Relaxed surfaces of Pt2CuO3 (P2/m)

Miller indices refer to the conventional cell with roughly a = 4.3 Å, b = 5.3 Å, c = 6.7 Å, beta = 106.5°. A slab's termination, or an adsorbate's site, needn't be the most stable one. Unless it was free, the lattice is the bulk crystal's, which may come from another functional.

A (11-2) slab (8 Cu, 24 O and 16 Pt atoms, net moment 2 μB), relaxed in r2SCAN:
48
Lattice="6.822 0 0 2.6075 8.2646 0 0 0 23.3865" pbc="T T F"
O 5.742 2.939 7.208
O 0.203 0.138 7.337
O 4.31 5.622 7.268
Pt 4.048 2.078 7.744
Cu 2.826 4.608 7.754
Pt 7.385 2.025 7.917
Pt 6.039 4.813 7.865
Pt 4.529 7.516 7.945
Cu 7.965 7.783 7.855
O 7.879 3.977 8.377
O 6.393 6.785 8.405
O 2.335 1.183 8.494
O 3.073 5.053 9.803
O 4.422 2.258 9.874
O 8.466 7.77 9.863
Cu 6.834 6.863 10.327
Cu 2.707 1.467 10.404
Pt 1.379 4.185 10.379
Pt 6.171 1.414 10.469
Pt 4.777 4.169 10.457
Pt 3.379 6.939 10.465
O 5.162 6.093 11.032
O 1.108 0.587 11.082
O 6.516 3.325 11.097
O 3.193 1.629 12.305
O 7.215 7.155 12.29
O 1.746 4.387 12.354
Pt 4.952 0.802 12.918
Pt 3.529 3.542 12.921
Pt 2.131 6.311 12.929
Cu 1.594 0.749 12.982
Pt 5.53 6.296 13.008
Cu 6.897 3.618 13.059
O 5.264 2.71 13.523
O 9.308 8.222 13.513
O 3.835 5.428 13.584
O 1.966 1.033 14.892
O 7.338 3.695 14.982
O 5.851 6.504 15.01
Pt 2.38 2.965 15.441
Pt 3.738 0.191 15.47
Cu 5.766 2.697 15.531
Pt 7.692 5.667 15.521
Pt 0.253 0.138 15.642
Cu 4.082 5.873 15.632
O 4.098 2.078 16.05
O 2.599 4.859 16.118
O 7.988 7.542 16.178

A (11-2) slab with H2O added as an adsorbate (8 Cu, 2 H, 25 O and 16 Pt atoms, net moment 2 μB), relaxed in r2SCAN with the first 24 atoms held:
51
Lattice="6.822 0 0 2.6075 8.2646 0 0 0 23.3865" pbc="T T F"
O 5.742 2.939 5.958
O 4.31 5.622 6.018
O 0.203 0.138 6.087
Pt 4.048 2.078 6.494
Cu 2.826 4.608 6.504
Pt 6.039 4.813 6.615
Cu 7.965 7.783 6.605
Pt 7.385 2.025 6.667
Pt 4.529 7.516 6.695
O 7.879 3.977 7.127
O 2.335 1.183 7.244
O 6.393 6.785 7.155
O 4.422 2.258 8.624
O 3.073 5.053 8.553
O 8.466 7.77 8.613
Pt 1.379 4.185 9.129
Cu 6.834 6.863 9.077
Pt 6.171 1.414 9.219
Cu 2.707 1.467 9.154
Pt 4.777 4.169 9.207
Pt 3.379 6.939 9.215
O 1.108 0.587 9.832
O 6.516 3.325 9.847
O 5.162 6.093 9.782
O 3.2 1.616 11.048
O 1.735 4.391 11.107
O 7.206 7.148 11.057
Cu 1.6 0.73 11.718
Pt 4.941 0.797 11.684
Pt 3.517 3.533 11.669
Pt 2.119 6.298 11.701
Cu 6.873 3.625 11.811
Pt 5.517 6.287 11.764
O 5.247 2.703 12.274
O 3.82 5.414 12.34
O 9.307 8.213 12.343
O 1.929 1.023 13.629
O 7.276 3.709 13.754
O 5.824 6.475 13.776
Pt 3.678 0.175 14.248
Pt 2.307 2.948 14.24
Pt 0.2 0.136 14.309
Cu 5.651 2.813 14.308
Pt 7.656 5.65 14.301
Cu 4.123 5.71 14.405
O 4.03 2.075 14.842
O 2.565 4.822 14.919
O 7.947 7.544 14.944
O 0.458 0.316 16.384
H 6.391 0.007 16.643
H 0.513 1.256 16.61

A (11-2) slab with NH3 added as an adsorbate (8 Cu, 3 H, 1 N, 24 O and 16 Pt atoms, net moment 1.9 μB), relaxed in r2SCAN with the first 24 atoms held:
52
Lattice="6.822 0 0 2.6075 8.2646 0 0 0 23.3865" pbc="T T F"
O 5.742 2.939 5.958
O 4.31 5.622 6.018
O 0.203 0.138 6.087
Pt 4.048 2.078 6.494
Cu 2.826 4.608 6.504
Pt 6.039 4.813 6.615
Cu 7.965 7.783 6.605
Pt 7.385 2.025 6.667
Pt 4.529 7.516 6.695
O 7.879 3.977 7.127
O 2.335 1.183 7.244
O 6.393 6.785 7.155
O 4.422 2.258 8.624
O 3.073 5.053 8.553
O 8.466 7.77 8.613
Pt 1.379 4.185 9.129
Cu 6.834 6.863 9.077
Pt 6.171 1.414 9.219
Cu 2.707 1.467 9.154
Pt 4.777 4.169 9.207
Pt 3.379 6.939 9.215
O 1.108 0.587 9.832
O 6.516 3.325 9.847
O 5.162 6.093 9.782
O 3.196 1.615 11.05
O 1.74 4.39 11.105
O 7.21 7.149 11.053
Cu 1.595 0.728 11.723
Pt 4.944 0.798 11.677
Pt 3.522 3.534 11.666
Pt 2.125 6.301 11.696
Cu 6.881 3.621 11.811
Pt 5.522 6.287 11.762
O 5.252 2.703 12.274
O 3.825 5.415 12.333
O 9.301 8.214 12.342
O 1.951 1.022 13.634
O 7.3 3.703 13.749
O 5.846 6.472 13.773
Pt 2.335 2.949 14.235
Pt 0.23 0.142 14.332
Pt 3.704 0.171 14.253
Cu 5.675 2.804 14.305
Pt 7.684 5.651 14.291
Cu 4.156 5.704 14.407
O 4.053 2.072 14.848
O 2.592 4.823 14.92
O 7.97 7.536 14.947
N 0.66 0.364 16.318
H 1.587 0.002 16.528
H 0.628 1.342 16.592
H 2.565 8.108 16.839
